Relaxed structures from a DFT study of Sb on Ga's site at the antiphase boundary on (110) in GaSb (F-43m)

They can include metastable forms, forms that only their symmetry keeps from distorting, and reference structures, such as a clean host or a free molecule. Many lattices were held, and may come from another functional. Learned potentials proposed many of the starting structures, and made any amorphous part.

A periodic cell with the fault and a point defect at one site (63 Ga and 65 Sb atoms), relaxed in r2SCAN:
128
Lattice="8.673 -6.1327 0 8.673 6.1327 0 0 0 34.7238" pbc="T T T"
Sb 4.342 -1.494 1.035
Sb 13.033 -1.481 1.046
Ga 10.852 3.115 1.046
Sb 8.684 4.652 1.045
Ga 6.521 -3.01 1.056
Ga 10.864 -3.008 1.059
Sb 8.694 -1.482 1.055
Ga 6.518 3.106 1.059
Ga 8.703 -5.998 3.155
Sb 6.493 -4.538 3.227
Ga 4.303 0.024 3.198
Ga 8.692 0.046 3.225
Ga 13.01 0.029 3.225
Sb 6.486 1.521 3.188
Sb 10.86 1.582 3.214
Sb 10.873 -4.498 3.251
Sb 8.739 4.564 5.194
Ga 6.558 -2.885 5.307
Ga 6.504 3.103 5.315
Sb 8.762 -1.453 5.407
Sb 13.029 -1.461 5.409
Sb 4.361 -1.412 5.429
Ga 10.945 3.104 5.39
Ga 10.907 -3.057 5.511
Sb 10.6 -4.741 7.541
Sb 6.318 -4.419 7.493
Sb 6.473 1.52 7.491
Sb 10.761 1.499 7.504
Sb 7.554 5.322 7.631
Ga 8.601 -0.056 7.68
Ga 12.95 -0.027 7.674
Ga 4.235 0.08 7.665
Ga 13.048 -1.471 9.649
Ga 4.378 -1.388 9.615
Ga 8.736 -1.464 9.662
Sb 10.89 -3.025 9.782
Sb 10.928 3.101 9.836
Sb 6.533 -2.955 9.894
Sb 6.478 3.01 9.924
Ga 8.716 4.534 9.865
Sb 8.692 -0.068 11.935
Sb 13.011 -0.069 11.925
Ga 2.199 1.528 11.924
Sb 4.303 -0.087 11.951
Sb 0.021 -0.001 11.96
Ga 6.484 1.39 12.016
Ga 10.851 1.469 11.957
Ga 15.158 1.475 11.954
Sb 6.517 -3.103 14.107
Sb 10.857 -3.108 14.112
Ga 4.333 -1.591 14.123
Ga 8.694 -1.576 14.111
Ga 13.022 -1.574 14.11
Sb 6.513 3.02 14.112
Sb 10.843 3.015 14.114
Ga 8.681 4.557 14.106
Sb 4.347 -0.046 16.279
Sb 8.676 -0.049 16.281
Sb 13.019 -0.042 16.275
Ga 2.178 1.482 16.271
Ga 6.514 1.492 16.282
Ga 10.842 1.479 16.278
Ga 15.187 1.491 16.271
Sb 8.679 6.086 16.276
Sb 6.512 -3.114 18.44
Sb 10.849 -3.113 18.436
Ga 4.346 -1.579 18.444
Ga 8.68 -1.583 18.445
Ga 13.017 -1.578 18.44
Sb 6.512 3.023 18.446
Sb 10.85 3.021 18.438
Ga 8.682 4.552 18.442
Sb 4.344 -0.044 20.609
Sb 8.681 -0.044 20.608
Sb 13.016 -0.044 20.607
Ga 2.177 1.491 20.604
Ga 6.513 1.488 20.609
Ga 10.849 1.49 20.605
Ga 15.185 1.487 20.605
Sb 8.682 6.09 20.606
Sb 6.514 -3.129 22.779
Sb 10.85 -3.129 22.78
Ga 4.345 -1.603 22.758
Ga 8.682 -1.602 22.757
Ga 13.018 -1.603 22.757
Sb 6.514 3.005 22.782
Sb 10.85 3.004 22.781
Ga 8.682 4.531 22.756
Sb 8.684 -6.094 24.857
Sb 4.347 0.038 24.859
Sb 8.683 0.038 24.859
Sb 13.02 0.038 24.858
Ga 6.515 -4.542 25.042
Ga 10.852 -4.543 25.043
Ga 6.516 1.59 25.042
Ga 10.851 1.589 25.043
Ga 6.515 -3.117 27.01
Ga 10.853 -3.117 27.01
Ga 6.516 3.016 27.009
Ga 10.853 3.016 27.009
Sb 4.347 -1.565 27.193
Sb 8.684 -1.566 27.194
Sb 13.021 -1.565 27.192
Sb 8.684 4.568 27.191
Ga 8.687 -6.056 29.292
Sb 6.516 -4.533 29.271
Sb 10.854 -4.53 29.273
Ga 4.348 0.075 29.295
Ga 8.686 0.075 29.296
Ga 13.021 0.075 29.295
Sb 6.517 1.601 29.269
Sb 10.854 1.602 29.271
Ga 6.517 -3.018 31.445
Sb 4.349 -1.484 31.443
Sb 8.685 -1.487 31.443
Sb 13.022 -1.484 31.445
Ga 6.517 3.116 31.443
Ga 10.854 3.114 31.448
Sb 8.686 4.647 31.438
Ga 10.854 -3.019 31.452
Ga 8.684 -6.082 33.6
Sb 6.52 -4.545 33.614
Sb 10.853 -4.549 33.619
Ga 8.681 0.045 33.609
Ga 4.349 0.055 33.606
Ga 13.025 0.056 33.609
Sb 6.519 1.585 33.608
Sb 10.848 1.577 33.611

A periodic cell with the fault and a point defect at one site (63 Ga and 65 Sb atoms), relaxed in r2SCAN:
128
Lattice="8.673 -6.1327 0 8.673 6.1327 0 0 0 34.7238" pbc="T T T"
Sb 4.324 -1.526 1.039
Sb 13.022 -1.527 1.039
Ga 6.515 3.082 1.038
Ga 10.83 3.082 1.039
Sb 8.673 4.627 1.03
Ga 6.511 -3.036 1.067
Ga 10.834 -3.036 1.066
Sb 8.673 -1.5 1.055
Ga 8.672 -6.119 3.202
Sb 6.516 -4.563 3.243
Sb 10.827 -4.562 3.242
Ga 4.304 0.027 3.179
Ga 8.672 0.007 3.241
Ga 13.039 0.025 3.179
Sb 6.483 1.522 3.188
Sb 10.861 1.521 3.188
Sb 8.674 4.419 5.208
Ga 10.911 3.049 5.339
Ga 6.435 3.051 5.339
Ga 6.459 -2.968 5.38
Ga 10.885 -2.97 5.381
Sb 8.672 -1.501 5.432
Sb 4.312 -1.438 5.385
Sb 13.032 -1.438 5.387
Sb 8.669 -5.994 7.46
Sb 6.547 1.482 7.483
Sb 10.796 1.482 7.484
Sb 2.523 1.68 7.562
Sb 14.816 1.687 7.564
Ga 4.448 -0.106 7.699
Ga 8.672 -0.064 7.678
Ga 12.897 -0.104 7.7
Ga 8.673 4.648 9.629
Ga 4.329 -1.453 9.703
Ga 8.673 -1.466 9.657
Ga 13.016 -1.454 9.702
Sb 6.502 3.105 9.812
Sb 10.843 3.106 9.812
Sb 6.48 -2.977 9.918
Sb 10.864 -2.98 9.916
Sb 8.673 -0.053 11.925
Sb 4.324 -0.028 11.95
Sb 13.02 -0.029 11.949
Ga 6.509 1.481 11.938
Ga 10.835 1.481 11.938
Sb 8.672 6.073 11.895
Ga 2.159 1.477 11.981
Ga 15.186 1.476 11.981
Sb 6.511 -3.093 14.118
Sb 10.834 -3.093 14.118
Ga 4.334 -1.569 14.105
Ga 8.672 -1.557 14.11
Ga 13.01 -1.569 14.105
Sb 6.504 3.03 14.093
Sb 10.84 3.03 14.094
Ga 8.672 4.558 14.082
Sb 4.336 -0.041 16.273
Sb 8.672 -0.033 16.277
Sb 13.008 -0.04 16.273
Ga 2.167 1.49 16.274
Ga 6.503 1.495 16.264
Ga 10.842 1.494 16.264
Ga 15.178 1.491 16.274
Sb 8.672 6.091 16.256
Sb 6.506 -3.111 18.438
Sb 10.84 -3.112 18.438
Ga 4.338 -1.578 18.438
Ga 8.673 -1.578 18.436
Ga 13.007 -1.578 18.437
Sb 6.503 3.025 18.431
Sb 10.842 3.025 18.431
Ga 8.673 4.555 18.425
Sb 4.338 -0.045 20.604
Sb 8.674 -0.046 20.603
Sb 13.01 -0.045 20.603
Ga 2.169 1.486 20.602
Ga 6.506 1.488 20.597
Ga 10.842 1.488 20.596
Ga 15.179 1.486 20.603
Sb 8.674 6.085 20.596
Ga 8.675 4.524 22.745
Sb 6.507 -3.136 22.778
Sb 10.843 -3.136 22.778
Ga 4.339 -1.609 22.751
Ga 8.675 -1.609 22.75
Ga 13.011 -1.609 22.751
Sb 6.507 2.997 22.774
Sb 10.844 2.997 22.774
Sb 8.676 -6.106 24.85
Sb 4.34 0.028 24.855
Sb 8.676 0.027 24.854
Sb 13.013 0.027 24.854
Ga 6.508 -4.554 25.039
Ga 10.844 -4.554 25.039
Ga 6.509 1.579 25.035
Ga 10.844 1.579 25.035
Ga 6.509 -3.133 27.009
Ga 10.845 -3.132 27.009
Ga 6.509 3.001 27.005
Ga 10.845 3.001 27.004
Sb 4.34 -1.58 27.187
Sb 8.677 -1.58 27.189
Sb 13.014 -1.58 27.187
Sb 8.677 4.554 27.182
Ga 8.677 -6.076 29.286
Sb 6.508 -4.55 29.27
Sb 10.846 -4.55 29.269
Ga 4.341 0.056 29.291
Ga 8.676 0.055 29.294
Ga 13.013 0.056 29.291
Sb 6.509 1.583 29.264
Sb 10.844 1.582 29.264
Sb 4.339 -1.506 31.438
Sb 8.676 -1.514 31.439
Sb 13.012 -1.506 31.438
Ga 6.507 3.094 31.44
Ga 10.844 3.094 31.441
Sb 8.676 4.627 31.431
Ga 6.505 -3.043 31.451
Ga 10.847 -3.042 31.45
Ga 8.674 -6.103 33.594
Sb 6.505 -4.572 33.621
Sb 10.844 -4.572 33.62
Ga 4.336 0.024 33.607
Ga 8.674 0.021 33.602
Ga 13.012 0.024 33.608
Sb 6.509 1.551 33.6
Sb 10.839 1.551 33.6

A periodic cell with the fault and a point defect at one site (63 Ga and 65 Sb atoms), relaxed in r2SCAN:
128
Lattice="8.673 -6.1327 0 8.673 6.1327 0 0 0 34.7238" pbc="T T T"
Ga 6.512 -2.998 1.034
Sb 8.677 -1.476 1.044
Sb 12.998 -1.481 1.038
Sb 8.655 4.639 1.048
Ga 10.834 -3.025 1.051
Sb 4.325 -1.492 1.051
Ga 6.484 3.11 1.052
Ga 10.825 3.113 1.051
Ga 8.66 -6.098 3.214
Sb 10.828 -4.578 3.208
Sb 6.525 -4.523 3.199
Ga 4.333 0.036 3.217
Ga 8.656 0.032 3.227
Ga 13.04 0.094 3.172
Sb 6.495 1.575 3.221
Sb 10.828 1.571 3.211
Ga 10.802 -2.994 5.321
Sb 12.99 -1.43 5.314
Ga 6.485 -3.007 5.379
Sb 4.315 -1.482 5.399
Sb 8.65 -1.478 5.412
Ga 6.415 3.079 5.416
Ga 10.844 3.106 5.373
Sb 8.617 4.57 5.355
Sb 6.57 1.41 7.5
Sb 10.887 1.486 7.49
Sb 15.061 1.477 7.506
Sb 3.191 2.241 7.545
Sb 0.275 0.181 7.6
Ga 12.963 -0.189 7.679
Ga 4.336 -0.122 7.683
Ga 8.752 -0.07 7.676
Ga 4.295 -1.51 9.666
Ga 8.639 -1.472 9.656
Ga 12.927 -1.516 9.721
Ga 8.602 4.603 9.652
Sb 6.48 -3.043 9.846
Sb 6.447 3.062 9.812
Sb 10.801 3.077 9.834
Sb 10.755 -3.033 9.969
Sb 4.337 -0.077 11.921
Sb 8.652 -0.076 11.931
Sb 13.024 -0.036 11.944
Ga 6.502 1.467 11.949
Sb 8.648 6.037 11.916
Ga 2.149 1.412 12.001
Ga 10.824 1.447 11.955
Ga 15.184 1.474 11.97
Sb 6.503 -3.109 14.115
Sb 10.831 -3.123 14.121
Ga 4.328 -1.587 14.098
Ga 8.668 -1.582 14.112
Ga 12.993 -1.573 14.104
Sb 6.477 3.012 14.106
Sb 10.828 3.015 14.097
Ga 8.65 4.529 14.099
Sb 4.324 -0.058 16.27
Sb 12.997 -0.054 16.277
Sb 8.667 -0.046 16.274
Ga 2.16 1.48 16.284
Ga 6.491 1.475 16.27
Ga 10.834 1.484 16.269
Ga 15.168 1.475 16.271
Sb 8.664 6.079 16.26
Sb 6.497 -3.119 18.434
Sb 10.831 -3.118 18.445
Ga 4.329 -1.587 18.438
Ga 8.664 -1.585 18.437
Ga 13 -1.586 18.442
Sb 6.494 3.014 18.433
Sb 10.832 3.017 18.434
Ga 8.663 4.546 18.429
Sb 4.328 -0.049 20.602
Sb 8.663 -0.049 20.603
Sb 13.001 -0.048 20.605
Ga 2.158 1.482 20.607
Ga 6.496 1.485 20.601
Ga 10.831 1.484 20.599
Ga 15.17 1.484 20.601
Sb 8.663 6.082 20.598
Ga 8.663 4.525 22.749
Sb 6.496 -3.134 22.776
Sb 10.831 -3.134 22.779
Ga 4.327 -1.607 22.752
Ga 8.663 -1.607 22.752
Ga 13 -1.607 22.753
Sb 6.495 2.999 22.776
Sb 10.831 2.999 22.774
Sb 8.663 -6.1 24.853
Sb 4.326 0.033 24.854
Sb 8.663 0.034 24.854
Sb 12.999 0.034 24.853
Ga 6.495 -4.547 25.038
Ga 10.831 -4.548 25.039
Ga 6.494 1.585 25.039
Ga 10.831 1.586 25.037
Ga 6.494 -3.121 27.005
Ga 10.83 -3.122 27.005
Ga 6.494 3.012 27.006
Ga 10.831 3.012 27.005
Sb 4.326 -1.569 27.189
Sb 8.663 -1.569 27.188
Sb 12.998 -1.569 27.186
Sb 8.662 4.563 27.188
Ga 8.661 -6.063 29.292
Sb 6.494 -4.535 29.266
Sb 10.83 -4.536 29.265
Ga 4.327 0.073 29.291
Ga 8.662 0.071 29.291
Ga 12.999 0.072 29.286
Sb 6.495 1.599 29.268
Sb 10.83 1.598 29.267
Ga 6.495 -3.022 31.442
Ga 10.83 -3.022 31.439
Sb 4.327 -1.487 31.439
Sb 8.663 -1.488 31.441
Sb 12.999 -1.49 31.431
Ga 6.494 3.11 31.445
Ga 10.832 3.115 31.44
Sb 8.662 4.645 31.444
Ga 8.663 -6.081 33.609
Sb 6.494 -4.553 33.608
Sb 10.834 -4.552 33.606
Ga 4.325 0.043 33.608
Ga 12.999 0.044 33.594
Ga 8.67 0.055 33.603
Sb 6.494 1.576 33.612
Sb 10.836 1.584 33.605

A periodic cell with the fault and a point defect at one site (63 Ga and 65 Sb atoms), relaxed in r2SCAN:
128
Lattice="8.673 -6.1327 0 8.673 6.1327 0 0 0 34.7238" pbc="T T T"
Ga 6.506 -3.027 1.034
Ga 10.84 -3.027 1.034
Sb 4.337 -1.493 1.047
Sb 8.673 -1.496 1.034
Sb 13.009 -1.493 1.047
Ga 6.507 3.109 1.039
Ga 10.839 3.109 1.038
Sb 8.673 4.639 1.044
Sb 6.537 -4.593 3.177
Sb 10.81 -4.592 3.177
Ga 4.339 0.062 3.205
Ga 8.673 0.05 3.187
Ga 13.007 0.062 3.205
Sb 6.511 1.582 3.208
Sb 10.835 1.582 3.208
Ga 8.673 6.066 3.281
Ga 6.507 -2.962 5.257
Ga 10.839 -2.963 5.258
Ga 6.618 3.191 5.32
Ga 10.728 3.191 5.319
Sb 4.303 -1.495 5.355
Sb 13.043 -1.496 5.354
Sb 8.673 -1.446 5.381
Sb 8.673 4.815 5.604
Sb 6.507 1.498 7.415
Sb 10.84 1.498 7.415
Sb 2.352 1.617 7.439
Sb 14.996 1.616 7.438
Ga 4.388 -0.113 7.628
Ga 12.959 -0.113 7.628
Ga 8.674 -0.046 7.664
Sb 8.673 -5.402 8.729
Ga 8.673 -1.479 9.627
Ga 4.3 -1.414 9.678
Ga 13.047 -1.413 9.678
Sb 6.442 -2.967 9.845
Sb 10.905 -2.966 9.846
Sb 6.453 3.04 9.798
Sb 10.893 3.04 9.798
Ga 8.673 4.452 9.781
Sb 8.673 -0.071 11.906
Sb 4.308 -0.039 11.946
Sb 13.039 -0.039 11.946
Ga 2.149 1.49 11.948
Ga 6.502 1.451 11.947
Ga 10.844 1.451 11.947
Ga 15.198 1.49 11.948
Sb 8.674 6.039 12.003
Sb 6.511 -3.097 14.106
Sb 10.836 -3.097 14.106
Ga 4.331 -1.582 14.105
Ga 8.674 -1.56 14.105
Ga 13.016 -1.582 14.105
Sb 6.505 3.01 14.103
Sb 10.843 3.009 14.103
Ga 8.674 4.537 14.175
Sb 4.331 -0.052 16.273
Sb 13.017 -0.053 16.273
Sb 8.674 -0.043 16.275
Ga 2.168 1.488 16.269
Ga 6.499 1.477 16.27
Ga 10.848 1.477 16.27
Ga 15.179 1.488 16.269
Sb 8.674 6.088 16.312
Sb 6.504 -3.114 18.434
Sb 10.843 -3.114 18.434
Ga 4.334 -1.584 18.441
Ga 8.674 -1.585 18.436
Ga 13.013 -1.584 18.441
Sb 6.505 3.014 18.434
Sb 10.843 3.014 18.434
Ga 8.674 4.545 18.463
Sb 8.674 -0.051 20.601
Sb 4.336 -0.049 20.604
Sb 13.011 -0.049 20.604
Ga 2.169 1.485 20.601
Ga 6.506 1.482 20.6
Ga 10.842 1.482 20.6
Ga 15.179 1.485 20.601
Sb 8.674 6.085 20.619
Sb 6.506 -3.135 22.775
Sb 10.843 -3.135 22.775
Ga 4.337 -1.61 22.753
Ga 8.674 -1.609 22.751
Ga 13.012 -1.61 22.753
Sb 6.506 2.996 22.775
Sb 10.842 2.996 22.775
Ga 8.674 4.522 22.762
Sb 8.674 -6.103 24.859
Sb 4.337 0.029 24.854
Sb 8.674 0.03 24.853
Sb 13.011 0.029 24.854
Ga 6.506 -4.551 25.036
Ga 10.843 -4.551 25.037
Ga 6.506 1.581 25.037
Ga 10.843 1.581 25.037
Ga 6.505 -3.126 27.003
Ga 10.843 -3.126 27.003
Ga 6.505 3.006 27.003
Ga 10.843 3.006 27.004
Sb 4.338 -1.575 27.187
Sb 8.674 -1.575 27.185
Sb 13.011 -1.574 27.187
Sb 8.674 4.556 27.19
Ga 8.674 -6.07 29.291
Sb 6.507 -4.542 29.261
Sb 10.841 -4.542 29.261
Ga 4.337 0.066 29.289
Ga 8.674 0.064 29.288
Ga 13.011 0.066 29.289
Sb 6.506 1.591 29.263
Sb 10.842 1.591 29.263
Ga 6.505 -3.027 31.435
Ga 10.842 -3.027 31.435
Sb 4.337 -1.496 31.435
Sb 8.673 -1.495 31.436
Sb 13.01 -1.496 31.435
Ga 6.506 3.105 31.437
Ga 10.841 3.105 31.437
Sb 8.673 4.638 31.439
Ga 8.673 -6.093 33.607
Sb 6.504 -4.563 33.596
Sb 10.843 -4.562 33.596
Ga 4.338 0.037 33.602
Ga 8.673 0.046 33.599
Ga 13.009 0.037 33.602
Sb 6.502 1.572 33.601
Sb 10.845 1.572 33.6

A periodic cell with the fault and a point defect at one site (63 Ga and 65 Sb atoms), relaxed in r2SCAN:
128
Lattice="8.673 -6.1327 0 8.673 6.1327 0 0 0 34.7238" pbc="T T T"
Ga 6.509 -2.995 1.037
Sb 4.335 -1.481 1.039
Sb 8.712 -1.522 1.002
Sb 12.974 -1.523 1.001
Ga 6.506 3.137 1.037
Ga 10.844 3.123 1.024
Sb 8.679 4.651 1.039
Ga 10.843 -3.136 1.143
Ga 8.674 0.091 3.089
Ga 13.011 0.091 3.087
Ga 8.803 -6.03 3.167
Sb 6.548 -4.581 3.169
Ga 4.209 0.103 3.167
Sb 6.464 1.552 3.169
Sb 10.843 1.61 3.212
Sb 10.842 -4.392 3.467
Ga 6.443 -3.059 5.33
Sb 4.337 -1.458 5.344
Sb 8.454 -1.325 5.325
Sb 13.229 -1.326 5.324
Ga 6.568 3.074 5.331
Sb 8.674 4.675 5.344
Ga 10.842 3.154 5.389
Sb 10.841 -2.135 6.586
Sb 6.538 -4.575 7.524
Sb 10.841 1.498 7.48
Sb 6.472 1.558 7.525
Ga 4.405 -0.121 7.647
Sb 2.168 1.348 7.619
Ga 8.604 6.011 7.649
Ga 8.61 -0.005 7.682
Ga 13.073 -0.006 7.681
Ga 8.711 -1.48 9.645
Ga 12.971 -1.481 9.645
Ga 4.338 -1.488 9.663
Ga 8.67 4.644 9.664
Sb 10.841 3.093 9.829
Sb 10.841 -3.104 9.94
Sb 6.531 -3.005 9.871
Sb 6.477 3.127 9.871
Sb 4.339 -0.083 11.933
Sb 8.681 -0.066 11.916
Sb 12.997 -0.067 11.916
Ga 6.503 1.451 11.95
Ga 15.175 1.451 11.95
Sb 8.666 6.05 11.933
Ga 2.166 1.425 12.043
Ga 10.84 1.471 11.952
Sb 6.508 -3.128 14.103
Sb 10.839 -3.117 14.148
Ga 4.342 -1.596 14.108
Ga 8.67 -1.585 14.097
Ga 13.007 -1.584 14.098
Sb 6.496 3.005 14.103
Sb 10.839 3.018 14.103
Ga 8.662 4.536 14.108
Sb 4.335 -0.06 16.273
Sb 8.669 -0.055 16.265
Sb 13.009 -0.055 16.267
Ga 2.166 1.473 16.299
Ga 6.5 1.475 16.273
Ga 10.839 1.475 16.266
Ga 15.179 1.475 16.273
Sb 8.671 6.073 16.272
Sb 6.504 -3.123 18.435
Ga 4.335 -1.593 18.438
Ga 8.672 -1.59 18.433
Ga 13.008 -1.589 18.436
Sb 6.502 3.01 18.435
Sb 10.84 3.007 18.432
Ga 8.672 4.539 18.437
Sb 10.84 -3.122 18.452
Sb 4.336 -0.057 20.602
Sb 8.672 -0.056 20.599
Sb 13.01 -0.055 20.6
Ga 2.168 1.476 20.613
Ga 6.504 1.476 20.6
Ga 10.841 1.476 20.599
Ga 15.179 1.477 20.6
Sb 8.673 6.075 20.601
Ga 8.674 -1.616 22.748
Ga 13.011 -1.617 22.749
Ga 8.673 4.515 22.749
Sb 6.507 -3.144 22.775
Sb 10.842 -3.142 22.783
Ga 4.338 -1.618 22.75
Sb 6.505 2.989 22.775
Sb 10.842 2.989 22.773
Sb 8.675 0.023 24.849
Sb 13.012 0.023 24.849
Sb 8.675 -6.111 24.851
Sb 4.339 0.022 24.851
Ga 6.508 -4.559 25.037
Ga 10.844 -4.56 25.042
Ga 6.507 1.574 25.037
Ga 10.843 1.574 25.035
Ga 6.507 -3.132 27.003
Ga 10.844 -3.136 27.009
Ga 6.508 3 27.003
Ga 10.844 2.999 27.003
Sb 4.339 -1.581 27.184
Sb 8.677 -1.582 27.181
Sb 13.012 -1.582 27.182
Sb 8.676 4.551 27.184
Ga 8.677 -6.073 29.285
Sb 6.509 -4.547 29.262
Sb 10.845 -4.546 29.271
Ga 4.34 0.062 29.285
Ga 8.677 0.059 29.281
Ga 13.014 0.061 29.281
Sb 6.509 1.585 29.262
Sb 10.845 1.587 29.263
Ga 6.508 -3.034 31.439
Sb 4.344 -1.497 31.431
Sb 8.676 -1.5 31.427
Sb 13.014 -1.501 31.425
Ga 6.51 3.099 31.438
Ga 10.845 3.109 31.435
Sb 8.674 4.636 31.432
Ga 10.845 -3.033 31.451
Ga 8.68 -6.09 33.595
Sb 6.508 -4.56 33.608
Sb 10.844 -4.558 33.619
Ga 4.335 0.043 33.593
Ga 8.678 0.042 33.585
Ga 13.01 0.04 33.584
Sb 6.508 1.573 33.608
Sb 10.845 1.572 33.596

A periodic cell with the fault and a point defect at one site (63 Ga and 65 Sb atoms), relaxed in r2SCAN:
128
Lattice="8.673 -6.1327 0 8.673 6.1327 0 0 0 34.7238" pbc="T T T"
Ga 6.525 -2.981 1.016
Ga 10.84 -2.977 0.989
Sb 4.346 -1.472 1.037
Sb 8.676 -1.444 1.022
Sb 13.004 -1.445 1.023
Ga 6.482 3.151 1.015
Sb 8.661 4.66 1.037
Ga 10.84 3.141 1.053
Sb 2.166 1.499 3.052
Ga 8.64 -6.101 3.218
Sb 6.528 -4.493 3.193
Ga 4.367 0.032 3.219
Ga 8.644 0.126 3.158
Ga 13.037 0.125 3.16
Sb 6.479 1.64 3.193
Sb 10.841 1.611 3.224
Ga 6.459 -2.996 5.386
Sb 10.839 -2.965 5.447
Sb 4.315 -1.459 5.421
Sb 8.44 -1.263 5.382
Sb 13.24 -1.266 5.383
Ga 6.551 3.136 5.385
Ga 10.841 3.143 5.395
Sb 8.694 4.674 5.422
Sb 6.5 1.512 7.519
Sb 10.843 1.498 7.501
Sb 15.185 1.513 7.519
Ga 4.413 -0.137 7.74
Ga 8.66 -0.027 7.723
Ga 13.025 -0.027 7.723
Sb 2.169 1.277 7.747
Ga 8.599 5.996 7.741
Ga 4.379 -1.535 9.71
Ga 8.686 -1.495 9.672
Ga 13.003 -1.495 9.672
Ga 8.636 4.597 9.71
Sb 10.844 3.095 9.847
Sb 6.547 -3.061 9.896
Sb 10.844 -3.057 9.91
Sb 6.468 3.071 9.896
Sb 8.683 -0.076 11.932
Sb 13.008 -0.076 11.932
Sb 4.329 -0.094 11.951
Ga 2.172 1.447 12.007
Ga 6.494 1.423 11.979
Ga 15.197 1.423 11.979
Ga 10.845 1.457 11.954
Sb 8.689 6.038 11.952
Sb 6.511 -3.128 14.113
Sb 10.846 -3.122 14.144
Ga 4.337 -1.603 14.123
Ga 8.677 -1.592 14.11
Ga 13.014 -1.592 14.11
Sb 6.508 3.004 14.113
Sb 10.846 2.998 14.117
Ga 8.681 4.529 14.124
Sb 4.341 -0.061 16.284
Sb 8.673 -0.061 16.278
Sb 13.016 -0.061 16.277
Ga 2.172 1.469 16.296
Ga 6.507 1.473 16.279
Ga 10.845 1.464 16.278
Ga 15.183 1.473 16.279
Sb 8.676 6.072 16.284
Sb 6.507 -3.123 18.441
Sb 10.843 -3.121 18.449
Ga 4.338 -1.593 18.446
Ga 8.673 -1.591 18.443
Ga 13.012 -1.591 18.443
Sb 6.506 3.01 18.441
Sb 10.843 3.009 18.436
Ga 8.674 4.54 18.446
Sb 4.336 -0.049 20.606
Sb 8.673 -0.047 20.603
Sb 13.01 -0.048 20.603
Ga 2.168 1.483 20.611
Ga 6.504 1.483 20.606
Ga 10.841 1.484 20.604
Ga 15.179 1.482 20.606
Sb 8.674 6.084 20.606
Sb 6.505 -3.127 22.774
Sb 10.841 -3.126 22.776
Ga 4.336 -1.603 22.756
Ga 8.673 -1.601 22.753
Ga 13.009 -1.601 22.753
Sb 6.503 3.006 22.774
Sb 10.841 3.005 22.774
Ga 8.672 4.53 22.755
Sb 8.672 0.047 24.849
Sb 13.009 0.047 24.85
Sb 8.673 -6.087 24.852
Sb 4.336 0.045 24.852
Ga 6.505 -4.536 25.036
Ga 10.841 -4.537 25.034
Ga 6.504 1.597 25.036
Ga 10.841 1.597 25.037
Ga 6.505 -3.105 26.998
Ga 10.841 -3.104 26.993
Ga 6.504 3.028 26.998
Ga 10.842 3.028 27.001
Sb 4.337 -1.554 27.186
Sb 8.673 -1.554 27.182
Sb 13.01 -1.554 27.183
Sb 8.673 4.578 27.186
Sb 10.841 -4.519 29.248
Ga 8.671 -6.042 29.284
Sb 6.505 -4.516 29.259
Ga 4.338 0.091 29.284
Ga 8.672 0.091 29.281
Ga 13.01 0.091 29.282
Sb 6.505 1.617 29.258
Sb 10.841 1.615 29.261
Ga 6.506 -2.998 31.431
Ga 10.841 -2.997 31.412
Sb 4.337 -1.468 31.432
Sb 8.673 -1.465 31.428
Sb 13.008 -1.465 31.429
Ga 6.503 3.135 31.43
Ga 10.841 3.137 31.43
Sb 8.672 4.665 31.432
Ga 8.674 -6.065 33.597
Sb 6.51 -4.531 33.593
Sb 10.84 -4.531 33.572
Ga 4.334 0.068 33.597
Ga 8.677 0.086 33.584
Ga 13.003 0.086 33.585
Sb 6.497 1.601 33.592
Sb 10.84 1.619 33.601
